Relaxed structures from a DFT study of these cases:
- an O vacancy with added NH near the interface of amorphous Al2O3 on amorphous InGaZnO4
- an O vacancy near the interface of amorphous Al2O3 on amorphous InGaZnO4

They can include metastable forms and reference structures, such as a clean host or a free molecule. Learned potentials proposed many of the starting structures, and made any amorphous part.

A periodic cell (Al52Ga20HIn20NO157Zn20, charge +2), relaxed in r2SCAN:
271
Lattice="11 0 0 0 11 0 0 0 25.6374" pbc="T T T"
N 5.382 6.794 0.005
Ga 8.256 3.792 0.316
O 0.257 9.922 0.267
O 7.486 9.331 0.398
Ga 5.143 4.853 0.461
In 2.325 3.816 0.581
Zn 6.882 0.171 0.65
Zn 3.619 0.457 0.705
O 8.874 5.396 1.044
O 5.89 3.188 1.103
In 10.886 6.128 1.14
In 3.443 7.431 1.101
O 1.317 7.696 1.115
In 9.408 9.072 1.144
O 3.616 5.261 1.426
O 3.099 2.155 1.619
O 8.946 2.693 1.612
O 3.33 9.678 1.552
O 0.371 0.975 1.745
Zn 10.831 2.846 1.716
Zn 1.466 9.635 1.851
O 5.542 0.315 2.08
O 0.784 4.438 2.204
Ga 5.751 2.067 2.534
H 5.879 6.378 2.465
O 9.696 7.498 2.588
O 8.84 10.523 2.6
Zn 8.479 5.846 2.943
O 6.401 5.789 3.043
O 4.529 7.657 2.988
Ga 10.426 0.281 3.158
Ga 2.883 1.988 3.429
In 4.4 9.873 3.381
Zn 8.756 2.85 3.549
O 0.461 9.702 3.525
O 1.196 6.71 3.67
O 7.1 1.924 3.783
O 4.616 2.696 3.865
Ga 1.346 4.849 3.966
Ga 10.849 7.924 4
O 2.973 0.294 4.062
Zn 5.017 4.707 4.07
O 9.228 4.562 4.215
Zn 3.044 7.081 4.237
O 1.657 2.959 4.33
O 10.023 1.512 4.434
O 6.181 9.537 4.388
In 7.685 10.967 4.459
O 3.216 5.158 4.568
In 6.157 7.503 4.591
Zn 1.745 10.108 5.014
O 3.164 8.789 5.083
O 8.036 6.978 5.169
Ga 5.744 2.367 5.507
O 6.245 4.168 5.505
Zn 0.093 2.765 5.624
O 0.792 4.803 5.832
O 10.795 8.05 5.795
O 9 10.138 5.836
In 8.32 5.009 6.006
O 6.74 0.964 6.117
O 5.066 6.758 6.18
In 2.757 3.945 6.325
O 4.134 2.244 6.526
Zn 0.363 6.427 6.745
O 1.035 10.648 6.742
In 8.838 8.23 6.777
In 3.917 8.248 7.004
In 9.982 0.418 7.141
Zn 2.773 0.836 7.095
O 1.468 2.446 7.145
O 9.718 2.543 7.108
Zn 5.651 5.322 7.437
O 9.508 6.215 7.439
O 4.22 10.332 7.374
O 1.869 7.54 7.599
O 7.44 4.443 7.815
O 7.026 8.765 7.799
Ga 0.925 9.135 7.833
In 6.391 10.807 7.803
O 3.962 4.445 7.958
O 8.376 0.356 8.521
In 8.029 2.551 8.544
Ga 4.351 2.681 8.517
O 10.202 8.915 8.472
O 6.017 1.885 8.654
In 0.236 3.062 8.763
O 3.295 1.137 9.086
Zn 8.564 5.517 9.059
O 4.225 8.27 9.116
O 10.877 0.985 9.255
O 5.92 6.052 9.313
O 1.967 9.683 9.335
Ga 3.878 10.162 9.291
O 9.457 3.824 9.649
Zn 2.268 7.544 9.616
In 6.328 8.106 9.667
O 5.656 10.405 9.935
Zn 1.583 0.485 9.964
O 1.655 3.899 9.994
Ga 10.002 7.948 10.089
O 8.328 7.094 10.213
O 4.498 3.383 10.368
Ga 4.7 5.243 10.4
O 0.481 6.932 10.383
In 9.32 0.228 10.494
Zn 5.97 1.411 10.58
O 7.897 1.779 10.688
O 3.188 6.344 10.802
Ga 2.833 2.983 11.165
O 9.753 9.368 11.285
O 2.075 1.373 11.565
In 1.203 5.331 11.611
In 9.142 3.075 11.709
O 3.42 9.332 11.777
Zn 7.496 6.38 11.985
Ga 4.229 7.481 11.982
O 5.93 8.422 11.979
O 5.412 5.893 12.061
O 5.145 1.224 12.279
O 10.976 3.658 12.287
Zn 5.072 10.306 12.278
O 10.065 1.019 12.427
O 8.105 4.669 12.466
O 2.798 4.157 12.558
Ga 0.863 1.249 12.912
Ga 9.81 8.934 13.09
O 8.314 7.777 13.256
Ga 2.297 9.123 13.259
Zn 4.321 4.833 13.441
O 0.55 8.283 13.393
O 3.23 7.367 13.496
O 0.572 5.619 13.636
Ga 5.942 2.014 13.689
O 7.809 2.2 13.748
Ga 6.695 8.458 13.797
O 1.498 10.757 13.802
O 5.868 3.817 14.029
Al 0.048 3.999 14.085
Al 7.719 4.09 14.085
O 6.272 10.214 14.052
O 0.749 2.356 14.339
O 9.515 10.011 14.548
Al 0.645 7.002 14.631
In 9.318 1.123 14.78
O 9.405 3.823 14.854
O 7.439 5.598 15.069
O 3.08 9.259 15.078
O 5.713 7.625 15.227
O 4.1 5.705 15.321
Al 3.615 7.529 15.306
O 5.333 1.46 15.386
Al 1.893 10.47 15.541
O 10.201 7.287 15.59
O 1.957 6.786 15.747
Al 6.195 10.942 15.663
O 3.041 3.385 15.763
Al 5.792 5.725 15.828
O 0.663 4.252 15.984
Al 2.435 5.045 16.048
Al 8.648 6.526 16.023
Al 9.81 9.029 16.032
Al 1.371 2.503 16.053
O 7.84 0.33 16.218
O 2.217 0.988 16.278
O 8.166 8.283 16.321
O 0.456 9.706 16.335
Al 4.58 2.779 16.38
O 10.5 1.887 16.523
Al 9.795 3.597 16.667
O 5.708 4.133 16.778
O 5.525 9.774 16.791
Al 6.499 8.239 16.918
O 8.058 2.858 17.226
O 8.944 5.192 17.192
O 3.94 7.681 17.272
O 6.636 6.412 17.373
Al 7.261 4.38 17.592
O 2.726 10.197 17.743
Al 7.894 1.197 17.758
O 2.497 5.203 17.826
Al 4.171 9.326 17.822
O 4.261 1.959 17.903
O 1.531 2.593 18.033
Al 0.98 9.611 18.041
Al 2.614 1.066 18.113
Al 2.699 6.879 18.29
O 10.331 3.554 18.486
O 1.353 7.971 18.533
O 10.173 9.128 18.527
O 6.469 0.591 18.629
Al 10.87 1.813 18.616
Al 1.181 4.298 18.683
O 6.731 8.529 18.701
O 0.84 0.218 18.822
O 9.296 0.866 18.773
O 0.162 5.761 18.978
Al 7.209 6.824 19.127
Al 9.466 5.077 19.18
O 7.462 4.768 19.312
O 8.948 6.86 19.3
Al 10.691 7.476 19.256
Al 5.088 1.57 19.438
O 4.545 9.375 19.626
Al 9.485 10.338 19.631
Al 6.374 10.02 19.737
O 3.29 0.948 19.89
O 3.445 6.75 19.904
O 5.951 6.424 20.338
O 0.465 1.944 20.433
O 1.964 4.208 20.369
O 5.925 2.865 20.452
O 7.983 10.182 20.467
Al 0.989 0.218 20.692
Al 6.189 4.667 20.733
Al 4.83 7.793 20.688
O 5.545 0.399 20.847
O 9.745 4.73 20.914
O 2.092 9.744 20.874
Al 3.748 10.535 20.892
O 0.055 7.536 21.002
Al 2.946 5.522 21.065
O 10.445 10.407 21.072
Al 1.321 2.986 21.502
O 6.17 8.799 21.474
Al 6.58 1.687 21.779
O 4.405 4.75 21.798
Al 0.006 5.814 21.753
Al 1.621 8.171 21.769
O 3.637 8.062 22.046
O 1.755 6.277 22.125
Al 7.592 9.628 22.085
O 8.249 2.349 22.238
O 7.219 4.886 22.234
Al 8.902 4.156 22.355
O 1.03 0.503 22.51
O 2.713 2.511 22.617
O 0.362 3.929 22.617
O 3.844 10.884 22.719
Al 10.613 10.281 22.85
O 6.984 0.114 22.948
Al 4.156 3.451 22.97
O 9.044 9.117 22.977
O 5.576 2.407 23.097
O 9.792 5.947 23.085
Al 2.486 0.848 23.325
O 0.725 8.872 23.274
Al 5.353 10.824 23.645
Al 6.712 5.712 23.683
Al 9.32 7.502 23.714
Al 4.083 8.022 23.698
Al 8.719 1.704 23.854
O 5.079 6.504 24.108
O 7.602 7.172 24.103
O 10.033 0.542 24.17
O 9.282 3.522 24.215
O 5.382 9.139 24.228
Al 0.054 3.936 24.313
O 4.176 3.695 24.773
O 2.751 8.071 24.765
Al 5.827 2.513 24.933
O 6.729 4.411 24.885
O 2.16 0.544 24.99
Al 0.979 8.418 25.019
O 5.146 0.802 25.103
Al 6.572 8.183 25.131
O 7.517 1.795 25.157
O 0.94 5.15 25.202
O 10.212 7.697 25.236
O 0.566 2.596 25.376
Al 0.45 0.743 25.525

A periodic cell (Al52Ga20HIn20NO157Zn20, charge +3, net moment 1 μB), relaxed in r2SCAN:
271
Lattice="11 0 0 0 11 0 0 0 25.6374" pbc="T T T"
Ga 5.071 5.14 0.088
O 7.583 9.42 0.281
O 0.316 9.953 0.26
In 2.308 3.848 0.53
N 5.619 6.986 0.608
Zn 3.569 0.522 0.715
Ga 7.942 3.8 0.655
Zn 7.095 0.238 0.805
O 6.025 3.218 1.109
In 9.447 9.131 1.097
O 3.608 5.314 1.213
O 8.842 5.353 1.182
In 10.874 6.166 1.19
In 3.521 7.505 1.174
O 1.364 7.74 1.174
O 3.117 2.213 1.636
Zn 10.78 2.947 1.619
O 3.331 9.799 1.611
O 0.335 1.055 1.72
O 8.917 2.659 1.716
Zn 1.456 9.664 1.883
O 0.79 4.477 2.208
H 6.103 6.184 2.196
O 5.809 0.318 2.352
O 8.738 10.681 2.428
Ga 5.76 2.153 2.555
O 9.646 7.589 2.582
Ga 10.325 0.369 3.082
O 6.412 5.807 3.051
Zn 8.489 5.937 3.068
O 4.353 7.717 3.145
Ga 2.828 2.085 3.443
O 0.355 9.795 3.498
In 4.256 9.917 3.506
Zn 8.811 2.932 3.643
O 1.046 6.76 3.72
O 7.093 2.155 3.845
O 4.576 2.774 3.853
Zn 4.949 4.78 3.968
Ga 1.289 4.912 3.986
Ga 10.747 8.035 4.021
O 2.89 0.41 4.131
In 7.359 10.998 4.182
O 9.34 4.623 4.31
Zn 2.871 7.157 4.306
O 1.607 3.047 4.368
O 10.07 1.523 4.49
In 6.038 7.467 4.526
O 3.17 5.23 4.555
O 5.971 9.518 4.578
Zn 1.586 10.266 5.028
O 7.957 6.985 5.101
O 2.927 8.889 5.117
Ga 5.715 2.508 5.487
O 6.155 4.328 5.51
O 8.78 10.099 5.458
Zn 0.134 3 5.703
O 10.684 8.182 5.822
O 0.837 4.953 5.911
O 6.624 1.008 5.99
In 8.291 5.061 6.029
O 4.962 6.856 6.198
In 2.786 4.116 6.399
In 9.754 0.6 6.479
O 4.13 2.398 6.569
In 8.712 8.315 6.676
O 0.815 10.818 6.722
Zn 0.281 6.562 6.779
O 9.708 2.686 7.039
In 3.794 8.352 6.964
Zn 2.714 0.994 7.098
O 1.488 2.604 7.223
O 4.109 10.448 7.306
Zn 5.625 5.412 7.382
O 9.414 6.335 7.458
O 1.728 7.724 7.618
In 6.306 10.857 7.652
O 7.393 4.45 7.804
O 7.013 8.855 7.791
Ga 0.788 9.337 7.857
O 8.406 0.438 8.112
O 3.972 4.549 8.082
In 8.038 2.561 8.485
Ga 4.377 2.739 8.559
O 10.084 9.072 8.585
O 6.033 1.905 8.66
In 0.192 3.091 8.822
O 3.289 1.211 9.109
Zn 8.474 5.536 9.06
O 4.16 8.368 9.065
Ga 3.84 10.269 9.218
O 5.933 6.149 9.258
O 1.914 9.809 9.326
O 10.901 1.151 9.531
Zn 2.243 7.696 9.595
In 6.28 8.191 9.644
O 9.366 3.816 9.678
O 5.66 10.412 9.804
In 9.326 10.923 9.935
Zn 1.6 0.566 10.087
O 1.588 3.918 10.124
Ga 9.976 7.913 10.101
O 8.303 7.105 10.229
Ga 4.68 5.295 10.277
O 4.493 3.438 10.398
O 0.495 6.969 10.359
Zn 6.054 1.264 10.551
O 8.008 1.462 10.564
O 3.193 6.422 10.733
Ga 2.86 3.014 11.225
O 9.771 9.394 11.262
In 1.345 5.461 11.583
O 2.218 1.373 11.691
In 9.023 2.858 11.674
O 3.378 9.334 11.812
Zn 7.506 6.299 11.947
Ga 4.245 7.509 11.945
O 5.901 8.488 11.945
O 5.43 5.918 11.979
O 5.173 1.219 12.235
O 10.888 3.357 12.358
O 8.154 4.584 12.424
Zn 4.986 10.322 12.378
O 2.802 4.235 12.587
O 10.174 1.156 12.745
Ga 1.021 1.219 13.045
Ga 9.792 8.902 13.035
O 8.301 7.74 13.202
O 0.537 8.197 13.336
Ga 2.275 9.059 13.289
Zn 4.381 4.893 13.395
O 0.412 5.506 13.486
O 3.251 7.293 13.457
Ga 5.916 2.021 13.668
O 7.779 2.16 13.668
Ga 6.693 8.437 13.749
O 1.496 10.673 13.891
O 5.883 3.829 14.015
Al 0.067 3.895 14.128
Al 7.753 4.04 14.052
O 6.245 10.182 14.058
O 1.035 2.43 14.367
Al 0.607 6.876 14.533
O 9.512 9.968 14.494
In 9.305 1.11 14.786
O 9.419 3.678 14.863
O 7.501 5.534 15.058
O 3.095 9.176 15.079
O 5.768 7.576 15.207
O 4.139 5.666 15.334
Al 3.626 7.458 15.281
O 5.348 1.443 15.368
O 10.206 7.207 15.528
O 1.946 6.688 15.619
Al 1.935 10.385 15.628
Al 6.199 10.917 15.661
O 3.088 3.362 15.848
Al 5.843 5.668 15.806
Al 9.84 8.964 15.924
O 0.663 4.236 15.991
Al 2.46 5.005 16.047
Al 8.661 6.476 16.045
Al 1.442 2.47 16.101
O 7.85 0.308 16.205
O 2.263 0.933 16.306
O 8.227 8.248 16.336
Al 4.624 2.74 16.408
O 0.437 9.646 16.366
O 10.563 1.844 16.517
Al 9.839 3.545 16.682
O 5.762 4.087 16.784
O 5.548 9.727 16.789
Al 6.551 8.207 16.901
O 8.114 2.801 17.249
O 8.999 5.146 17.207
O 3.939 7.627 17.242
O 6.711 6.37 17.352
Al 7.316 4.324 17.592
O 2.72 10.1 17.714
Al 7.93 1.136 17.772
O 2.45 5.197 17.82
Al 4.195 9.266 17.818
O 4.306 1.881 17.906
Al 2.646 1.001 18.131
O 1.566 2.546 18.05
Al 0.961 9.551 18.074
Al 2.728 6.85 18.287
O 10.376 3.517 18.507
O 1.334 7.879 18.497
O 6.516 0.517 18.642
Al 10.911 1.759 18.628
O 10.209 9.075 18.647
Al 1.204 4.239 18.709
O 6.787 8.477 18.692
O 0.888 0.174 18.84
O 9.34 0.81 18.783
Al 7.236 6.771 19.131
O 0.189 5.684 19.204
Al 10.703 7.414 19.241
O 7.499 4.695 19.319
Al 9.469 4.983 19.266
Al 5.127 1.495 19.436
O 8.983 6.783 19.372
O 4.571 9.306 19.618
Al 9.497 10.306 19.695
Al 6.413 9.937 19.756
O 3.319 0.883 19.889
O 3.487 6.723 19.875
O 2.045 4.121 20.328
O 5.959 6.35 20.305
O 0.492 1.909 20.457
O 5.934 2.773 20.462
O 8.001 10.155 20.53
Al 1.034 0.183 20.712
Al 6.149 4.585 20.714
Al 4.86 7.734 20.698
O 5.546 0.303 20.838
O 2.151 9.72 20.89
Al 3.812 10.495 20.922
O 9.723 4.574 21.006
Al 2.985 5.461 20.977
O 0.14 7.545 21.029
O 10.504 10.338 21.101
O 6.216 8.704 21.446
Al 1.416 2.934 21.5
O 4.399 4.655 21.708
Al 6.532 1.53 21.823
Al 0.013 5.626 21.822
O 1.723 6.33 21.93
Al 1.759 8.232 21.863
O 3.669 8.005 22.079
Al 7.589 9.56 22.143
O 8.204 2.127 22.187
O 7.197 4.791 22.196
Al 8.731 3.868 22.257
O 1.065 0.472 22.524
O 2.796 2.423 22.563
O 0.647 4.035 22.62
O 3.888 10.828 22.77
Al 4.203 3.398 22.942
Al 10.644 10.262 22.891
O 9.095 9.085 22.986
O 6.904 10.995 22.997
O 5.608 2.353 23.124
O 9.96 6.012 23.159
Al 2.531 0.813 23.328
O 0.797 8.867 23.31
Al 6.748 5.707 23.623
Al 4.172 7.799 23.732
Al 9.353 7.494 23.778
Al 5.34 10.707 23.799
Al 8.76 1.708 23.883
O 9.335 3.462 23.936
O 5.079 6.267 23.935
O 7.625 7.154 24.124
O 10.054 0.523 24.184
Al 0.001 4.041 24.249
O 5.387 9.002 24.274
O 4.19 3.632 24.744
O 2.807 7.963 24.777
O 6.75 4.445 24.879
O 2.164 0.619 24.995
Al 5.828 2.49 24.963
Al 1.048 8.396 25.064
O 5.174 0.766 25.22
O 7.554 1.813 25.175
O 0.882 5.205 25.221
Al 6.623 8.156 25.233
O 0.52 2.663 25.329
O 10.254 7.713 25.29
Al 0.451 0.792 25.513

A periodic cell (Al52Ga20HIn20NO157Zn20, charge +3, net moment 1 μB), relaxed in r2SCAN:
271
Lattice="11 0 0 0 11 0 0 0 25.6374" pbc="T T T"
Ga 8.391 3.798 0.155
O 7.516 9.218 0.344
O 0.304 9.903 0.266
In 2.567 3.887 0.55
Zn 3.58 0.509 0.698
N 5.644 7.014 0.659
In 9.496 8.995 1.044
H 6.972 9.677 1.011
O 9.052 5.262 1.108
In 3.555 7.404 1.137
Zn 7.825 0.985 1.244
O 5.824 3.213 1.204
Ga 5.629 5.165 1.186
In 0.005 6.1 1.183
O 1.406 7.708 1.158
O 3.766 5.255 1.543
O 8.951 2.616 1.588
Zn 10.909 2.874 1.621
O 3.373 9.809 1.643
O 0.365 0.98 1.734
O 3.069 2.144 1.684
Zn 1.5 9.634 1.863
O 6.122 0.305 2.223
O 0.876 4.403 2.205
O 8.84 10.629 2.32
O 9.622 7.508 2.541
Ga 5.725 2.072 2.588
O 6.392 5.526 2.939
Zn 8.425 5.782 2.924
Ga 10.398 0.274 3.112
O 4.265 7.642 3.15
Ga 2.78 1.991 3.479
O 0.371 9.689 3.482
Zn 8.831 2.9 3.568
In 4.168 9.791 3.583
O 1.018 6.668 3.691
O 7.136 2.117 3.826
O 4.548 2.625 3.915
Zn 4.915 4.673 3.984
Ga 1.284 4.825 4
Ga 10.709 7.931 3.986
O 2.839 0.324 4.198
In 7.307 10.939 4.153
O 9.347 4.574 4.258
Zn 2.832 7.055 4.324
In 6.013 7.294 4.334
O 1.564 2.966 4.401
O 5.983 9.38 4.437
O 10.055 1.46 4.46
O 3.149 5.14 4.619
O 7.912 6.913 5.032
O 2.881 8.791 5.149
Zn 1.526 10.148 5.072
O 8.752 10.064 5.398
Ga 5.649 2.439 5.538
O 6.109 4.24 5.55
Zn 0.112 2.962 5.732
O 10.637 8.136 5.779
O 6.507 0.893 5.936
O 0.808 4.917 5.933
In 8.259 5.006 5.966
O 4.995 6.819 6.138
In 9.719 0.555 6.451
In 2.75 4.095 6.466
O 4.082 2.366 6.628
In 8.641 8.257 6.59
O 0.774 10.778 6.74
Zn 0.245 6.544 6.774
O 9.68 2.635 7.025
In 3.828 8.286 6.96
Zn 2.686 0.948 7.113
O 1.462 2.57 7.264
O 4.08 10.393 7.311
Zn 5.62 5.381 7.351
O 9.365 6.317 7.41
O 1.701 7.7 7.62
In 6.282 10.824 7.662
O 7.397 4.425 7.779
O 7.001 8.828 7.772
Ga 0.773 9.314 7.898
O 8.378 0.418 8.088
O 3.972 4.538 8.12
In 8.031 2.55 8.483
O 6.024 1.882 8.648
Ga 4.36 2.708 8.589
O 10.066 9.063 8.605
In 0.177 3.07 8.851
Zn 8.447 5.538 9.026
O 3.287 1.165 9.126
O 4.158 8.325 9.066
O 5.938 6.124 9.237
Ga 3.826 10.223 9.228
O 1.904 9.78 9.354
O 10.896 1.136 9.569
Zn 2.224 7.656 9.582
In 6.288 8.162 9.634
O 9.354 3.814 9.673
O 5.659 10.379 9.796
In 9.313 10.901 9.909
Zn 1.603 0.548 10.108
O 1.585 3.915 10.13
Ga 9.956 7.911 10.121
Ga 4.663 5.286 10.248
O 8.286 7.095 10.228
O 4.488 3.424 10.416
O 0.47 6.953 10.358
Zn 6.059 1.234 10.54
O 8.009 1.455 10.549
O 3.178 6.409 10.736
Ga 2.855 3.025 11.245
O 9.742 9.397 11.274
In 1.323 5.456 11.585
O 2.209 1.385 11.702
In 9.005 2.863 11.674
O 3.386 9.345 11.796
Ga 4.242 7.511 11.935
O 5.417 5.92 11.96
Zn 7.492 6.313 11.954
O 5.903 8.487 11.961
O 5.172 1.214 12.221
O 10.874 3.364 12.363
O 8.148 4.599 12.425
Zn 4.993 10.32 12.385
O 2.782 4.242 12.611
O 10.16 1.175 12.759
Ga 1.007 1.245 13.049
Ga 9.784 8.935 13.055
O 8.302 7.758 13.222
O 0.541 8.233 13.319
Ga 2.282 9.086 13.278
Zn 4.362 4.925 13.402
O 0.385 5.534 13.481
O 3.257 7.316 13.456
Ga 5.902 2.039 13.645
O 7.764 2.184 13.654
Ga 6.692 8.458 13.762
O 1.509 10.701 13.881
O 5.861 3.845 14.007
Al 0.053 3.918 14.127
Al 7.731 4.062 14.051
O 6.256 10.208 14.067
O 0.998 2.437 14.39
Al 0.606 6.912 14.513
O 9.512 10.012 14.512
In 9.303 1.165 14.797
O 9.402 3.681 14.87
O 7.481 5.574 15.041
O 3.111 9.214 15.069
O 5.758 7.614 15.223
Al 3.624 7.494 15.284
O 5.336 1.475 15.351
O 4.129 5.704 15.359
O 10.21 7.26 15.508
O 1.939 6.731 15.608
Al 1.949 10.425 15.615
Al 6.202 10.96 15.662
Al 5.835 5.723 15.818
O 3.075 3.419 15.868
Al 9.848 9.007 15.947
O 0.647 4.282 15.961
Al 8.666 6.523 15.996
Al 1.443 2.514 16.116
Al 2.421 5.054 16.067
O 7.846 0.386 16.216
O 2.264 0.972 16.311
O 8.223 8.283 16.322
O 0.455 9.69 16.346
Al 4.632 2.793 16.383
O 10.574 1.915 16.582
Al 9.856 3.632 16.691
O 5.78 4.129 16.773
O 5.561 9.773 16.803
Al 6.561 8.251 16.917
O 8.995 5.216 17.172
O 8.14 2.876 17.304
O 3.926 7.673 17.26
O 6.687 6.419 17.368
Al 7.324 4.402 17.599
O 2.726 10.127 17.723
Al 7.937 1.207 17.786
Al 4.21 9.312 17.835
O 4.327 1.928 17.876
O 2.332 5.269 17.851
Al 2.667 1.041 18.126
O 1.592 2.596 18.068
Al 0.96 9.579 18.052
Al 2.719 6.903 18.312
O 1.269 7.869 18.44
O 10.44 3.661 18.513
Al 10.926 1.814 18.596
O 10.172 9.134 18.579
O 6.529 0.577 18.663
O 6.817 8.531 18.708
O 0.891 0.204 18.825
O 9.345 0.886 18.801
Al 1.221 4.261 18.822
Al 7.247 6.814 19.137
O 7.49 4.784 19.33
Al 10.678 7.499 19.298
Al 5.136 1.565 19.416
Al 9.428 4.989 19.391
O 9.002 6.802 19.369
O 4.61 9.392 19.631
O 0.196 5.737 19.665
Al 9.51 10.36 19.666
Al 6.439 10.003 19.777
O 3.39 0.942 19.867
O 3.516 6.767 19.877
O 0.522 1.946 20.418
O 5.924 2.895 20.422
O 2.109 4.136 20.392
O 5.995 6.444 20.357
O 8.034 10.204 20.544
Al 1.051 0.226 20.698
Al 4.872 7.806 20.72
Al 6.143 4.695 20.787
O 5.618 0.418 20.896
O 0.159 8.049 20.943
O 2.205 9.832 20.899
Al 3.86 10.579 20.948
O 9.647 4.365 21.032
Al 2.979 5.551 21.041
O 10.527 10.367 21.078
Al 1.456 2.899 21.516
O 6.206 8.822 21.471
Al 0.074 5.485 21.636
Al 6.502 1.768 21.755
O 4.402 4.739 21.77
Al 1.765 8.293 21.829
O 1.667 6.414 21.877
O 3.653 8.089 22.051
Al 7.625 9.582 22.143
O 8.194 2.171 22.287
O 7.169 4.791 22.292
Al 8.731 3.908 22.419
O 1.044 0.549 22.524
O 2.83 2.4 22.538
O 0.639 3.985 22.612
O 9.995 6.172 22.795
O 3.938 10.881 22.779
Al 10.675 10.264 22.88
Al 4.172 3.44 22.975
O 9.112 9.109 22.982
O 5.63 2.443 23.129
O 7.072 0.026 23.156
Al 2.539 0.814 23.344
O 0.861 8.943 23.315
Al 6.708 5.684 23.747
Al 9.417 7.48 23.679
Al 4.179 7.963 23.699
Al 8.393 1.183 23.78
O 5.269 6.625 23.884
Al 5.375 10.855 23.86
O 9.354 3.821 24.125
O 9.958 0.432 24.176
O 7.748 7.087 24.163
Al 0.141 3.958 24.285
O 5.392 9.156 24.299
O 4.096 3.602 24.723
O 2.838 7.998 24.785
O 2.139 0.525 24.99
Al 5.719 2.661 25.05
Al 1.085 8.393 25.035
O 6.739 4.479 25.056
Al 6.516 8.008 25.056
O 5.083 0.937 25.191
O 7.561 1.932 25.15
O 1.059 5.12 25.225
O 10.334 7.642 25.204
O 0.483 2.561 25.32
Al 0.437 0.739 25.509
